Relaxed point defects in CoIr14Ga15Al (R3m)

Each is one defect in a periodic cell, named by the atoms that it adds and removes. Nearby atoms may have rearranged, and its site needn't be the most stable one. Unless it was free, the lattice is the bulk crystal's, which may come from another functional.

One Ir vacancy (Al2Co2Ga30Ir27, net moment 0.1 μB), relaxed in r2SCAN:
61
Lattice="-8.4803 0 0 0 -4.8961 6.9345 0 14.6883 0" pbc="T T T"
Ir -6.355 3.694 0.018
Ir -2.125 3.694 0.018
Ir 0 7.338 0
Ir -4.24 14.68 0.005
Ga -6.453 1.181 0.84
Ga -2.027 1.181 0.84
Ga -6.251 8.507 0.822
Ga -2.229 8.507 0.822
Ga 0 12.344 0.817
Al 0 4.891 0.874
Al -4.24 12.228 0.882
Ga -4.24 4.981 0.985
Ir -4.24 2.45 1.734
Ir -6.411 6.119 1.733
Ir -2.07 6.119 1.733
Ir -4.24 9.787 1.72
Ir 0 9.8 1.73
Ir -6.336 13.449 1.747
Ir -2.144 13.449 1.747
Ir 0 2.497 1.766
Ga 0 0.012 2.489
Ga -4.24 -0.042 2.622
Ga -6.299 3.749 2.649
Ga -2.182 3.749 2.649
Ga -4.24 7.209 2.556
Ga 0 7.309 2.611
Ga -6.32 11.027 2.6
Ga -2.16 11.027 2.6
Ir -6.348 8.552 3.447
Ir -2.132 8.552 3.447
Co -4.24 -2.45 3.474
Ir -6.345 1.239 3.483
Ir -2.135 1.239 3.483
Co 0 4.896 3.471
Ir 0 12.239 3.466
Ga -6.331 -1.23 4.332
Ga -2.15 -1.23 4.332
Ga 0 2.47 4.319
Ga -6.278 6.044 4.279
Ga -2.203 6.044 4.279
Ga -4.24 9.821 4.311
Ga -4.24 2.587 4.375
Ga 0 9.781 4.445
Ir -6.342 -3.662 5.19
Ir -2.138 -3.662 5.19
Ir -4.24 0.012 5.218
Ir 0 -0.007 5.201
Ir -6.405 3.673 5.203
Ir -2.075 3.673 5.203
Ir -4.24 7.347 5.197
Ir 0 7.304 5.171
Ga -4.24 -2.436 6.037
Ga -4.24 4.818 5.963
Ga 0 4.905 6.04
Ga 0 -2.539 6.121
Ga -6.26 1.28 6.115
Ga -2.22 1.28 6.115
Ga -6.443 8.604 6.098
Ga -2.038 8.604 6.098
Ir -6.34 6.108 6.923
Ir -2.14 6.108 6.923
